Relaxed structures: Ta4CuTe4Se4

One point defect at a time was put into Ta4CuTe4Se4: Se vacancy; Se-on-Te antisite. The perfect cell has 52 atoms. Its lattice was held, and the atoms relaxed.

Ta4CuTe4Se4 (F-43m), relaxed in r2SCAN:
{"group": "F-43m", "cell": {"a": 10.856}, "sites": [["Cu", "4a", 0, 0, 0], ["Se", "16e", 0.1308, 0.1308, 0.6308], ["Ta", "16e", 0.0995, 0.0995, 0.4005], ["Te", "16e", 0.1336, 0.1336, 0.1336]]}

Ta4CuTe4Se4 (F-43m), relaxed in PBEsol:
{"group": "F-43m", "cell": {"a": 10.724}, "sites": [["Cu", "4a", 0, 0, 0], ["Se", "16e", 0.1326, 0.1326, 0.6326], ["Ta", "16e", 0.0995, 0.0995, 0.4005], ["Te", "16e", 0.1339, 0.1339, 0.1339]]}

Ta4CuTe4Se4 (F-43m), relaxed in r2SCAN+D3(BJ):
{"group": "F-43m", "cell": {"a": 10.78}, "sites": [["Cu", "4a", 0, 0, 0], ["Se", "16e", 0.1318, 0.1318, 0.6318], ["Ta", "16e", 0.0997, 0.0997, 0.4003], ["Te", "16e", 0.1334, 0.1334, 0.1334]]}

A neutral Se vacancy in Ta4CuTe4Se4 (F-43m), 52-atom cell, relaxed in r2SCAN:
{"group": "R3m", "cell": {"a": 15.353, "c": 18.804}, "sites": [["Cu", "3a", 0, 0, 0.001], ["Cu", "9b", 0.1675, 0.335, 0.332], ["Se", "9b", 0.0847, 0.1694, 0.5468], ["Se", "9b", 0.1577, 0.0788, 0.2081], ["Se", "9b", 0.1672, 0.3343, 0.7034], ["Se", "18c", 0.0863, 0.4121, 0.5442], ["Ta", "3a", 0, 0, 0.6061], ["Ta", "9b", 0.1008, 0.2016, 0.801], ["Ta", "9b", 0.1241, 0.062, 0.4629], ["Ta", "9b", 0.1674, 0.3349, 0.9322], ["Ta", "18c", 0.099, 0.4004, 0.8004], ["Te", "3a", 0, 0, 0.8669], ["Te", "9b", 0.0895, 0.179, 0.0436], ["Te", "9b", 0.157, 0.0785, 0.7142], ["Te", "9b", 0.1671, 0.3342, 0.1995], ["Te", "18c", 0.0923, 0.415, 0.0434]]}

A neutral Se vacancy in Ta4CuTe4Se4 (F-43m), 52-atom cell, relaxed in PBEsol:
{"group": "R3m", "cell": {"a": 15.166, "c": 18.575}, "sites": [["Cu", "3a", 0, 0, 0.0009], ["Cu", "9b", 0.1675, 0.335, 0.3321], ["Se", "9b", 0.0863, 0.1726, 0.5469], ["Se", "9b", 0.1554, 0.0777, 0.2087], ["Se", "9b", 0.167, 0.3341, 0.7013], ["Se", "18c", 0.0877, 0.411, 0.5448], ["Ta", "3a", 0, 0, 0.605], ["Ta", "9b", 0.1007, 0.2013, 0.8008], ["Ta", "9b", 0.1255, 0.0628, 0.4638], ["Ta", "9b", 0.1674, 0.3349, 0.9324], ["Ta", "18c", 0.0989, 0.4001, 0.8001], ["Te", "3a", 0, 0, 0.8666], ["Te", "9b", 0.0897, 0.1794, 0.0437], ["Te", "9b", 0.1563, 0.0781, 0.714], ["Te", "9b", 0.1672, 0.3344, 0.1991], ["Te", "18c", 0.0921, 0.4142, 0.0437]]}

A neutral Se vacancy in Ta4CuTe4Se4 (F-43m), 52-atom cell, relaxed in r2SCAN+D3(BJ):
{"group": "R3m", "cell": {"a": 15.245, "c": 18.671}, "sites": [["Cu", "3a", 0, 0, 0.0011], ["Cu", "9b", 0.1676, 0.3353, 0.3319], ["Se", "9b", 0.0855, 0.1709, 0.5469], ["Se", "9b", 0.1564, 0.0782, 0.2086], ["Se", "9b", 0.1671, 0.3341, 0.7023], ["Se", "18c", 0.087, 0.4113, 0.5445], ["Ta", "3a", 0, 0, 0.6057], ["Ta", "9b", 0.1006, 0.2012, 0.801], ["Ta", "9b", 0.1248, 0.0624, 0.4628], ["Ta", "9b", 0.1673, 0.3347, 0.9324], ["Ta", "18c", 0.0988, 0.4004, 0.8003], ["Te", "3a", 0, 0, 0.8673], ["Te", "9b", 0.0894, 0.1788, 0.0436], ["Te", "9b", 0.157, 0.0785, 0.7142], ["Te", "9b", 0.1673, 0.3346, 0.1995], ["Te", "18c", 0.092, 0.4149, 0.0433]]}

A neutral Se-on-Te antisite in Ta4CuTe4Se4 (F-43m), 52-atom cell, relaxed in r2SCAN:
{"group": "R3m", "cell": {"a": 15.353, "c": 18.804}, "sites": [["Cu", "3a", 0, 0, 0.9888], ["Cu", "9b", 0.0001, 0.5, 0.0002], ["Se", "3a", 0, 0, 0.3688], ["Se", "3a", 0, 0, 0.8626], ["Se", "9b", 0.0045, 0.5023, 0.3712], ["Se", "9b", 0.0872, 0.1743, 0.543], ["Se", "9b", 0.1605, 0.0802, 0.2112], ["Se", "18c", 0.089, 0.4134, 0.5438], ["Ta", "3a", 0, 0, 0.5991], ["Ta", "9b", 0.0021, 0.501, 0.5994], ["Ta", "9b", 0.0973, 0.1945, 0.8021], ["Ta", "9b", 0.1327, 0.0663, 0.4664], ["Ta", "18c", 0.1001, 0.3985, 0.801], ["Te", "9b", 0.0009, 0.5004, 0.8663], ["Te", "9b", 0.0876, 0.1753, 0.0449], ["Te", "9b", 0.155, 0.0775, 0.7109], ["Te", "18c", 0.0884, 0.4098, 0.0443]]}

A neutral Se-on-Te antisite in Ta4CuTe4Se4 (F-43m), 52-atom cell, relaxed in PBEsol:
{"group": "R3m", "cell": {"a": 15.166, "c": 18.575}, "sites": [["Cu", "3a", 0, 0, 0.988], ["Cu", "9b", 0.0001, 0.5001, 0.0002], ["Se", "3a", 0, 0, 0.3671], ["Se", "3a", 0, 0, 0.8616], ["Se", "9b", 0.0044, 0.5022, 0.3692], ["Se", "9b", 0.0884, 0.1769, 0.5436], ["Se", "9b", 0.1581, 0.0791, 0.212], ["Se", "18c", 0.0902, 0.4122, 0.5445], ["Ta", "3a", 0, 0, 0.5991], ["Ta", "9b", 0.0023, 0.5011, 0.5997], ["Ta", "9b", 0.0974, 0.1948, 0.8021], ["Ta", "9b", 0.1329, 0.0665, 0.4664], ["Ta", "18c", 0.1001, 0.3984, 0.8009], ["Te", "9b", 0.001, 0.5005, 0.8659], ["Te", "9b", 0.0876, 0.1753, 0.0453], ["Te", "9b", 0.1546, 0.0773, 0.7108], ["Te", "18c", 0.0886, 0.4095, 0.0444]]}

A neutral Se-on-Te antisite in Ta4CuTe4Se4 (F-43m), 52-atom cell, relaxed in r2SCAN+D3(BJ):
{"group": "R3m", "cell": {"a": 15.245, "c": 18.671}, "sites": [["Cu", "3a", 0, 0, 0.9886], ["Cu", "9b", 0.0002, 0.5001, 0.0002], ["Se", "3a", 0, 0, 0.3677], ["Se", "3a", 0, 0, 0.8625], ["Se", "9b", 0.0046, 0.5023, 0.3701], ["Se", "9b", 0.0879, 0.1758, 0.5434], ["Se", "9b", 0.159, 0.0795, 0.2116], ["Se", "18c", 0.0897, 0.4126, 0.5441], ["Ta", "3a", 0, 0, 0.5991], ["Ta", "9b", 0.0021, 0.5011, 0.5996], ["Ta", "9b", 0.0972, 0.1943, 0.8021], ["Ta", "9b", 0.133, 0.0665, 0.4664], ["Ta", "18c", 0.1, 0.3987, 0.8009], ["Te", "9b", 0.0008, 0.5004, 0.8665], ["Te", "9b", 0.0874, 0.1748, 0.0448], ["Te", "9b", 0.1553, 0.0776, 0.7107], ["Te", "18c", 0.0883, 0.4099, 0.0442]]}
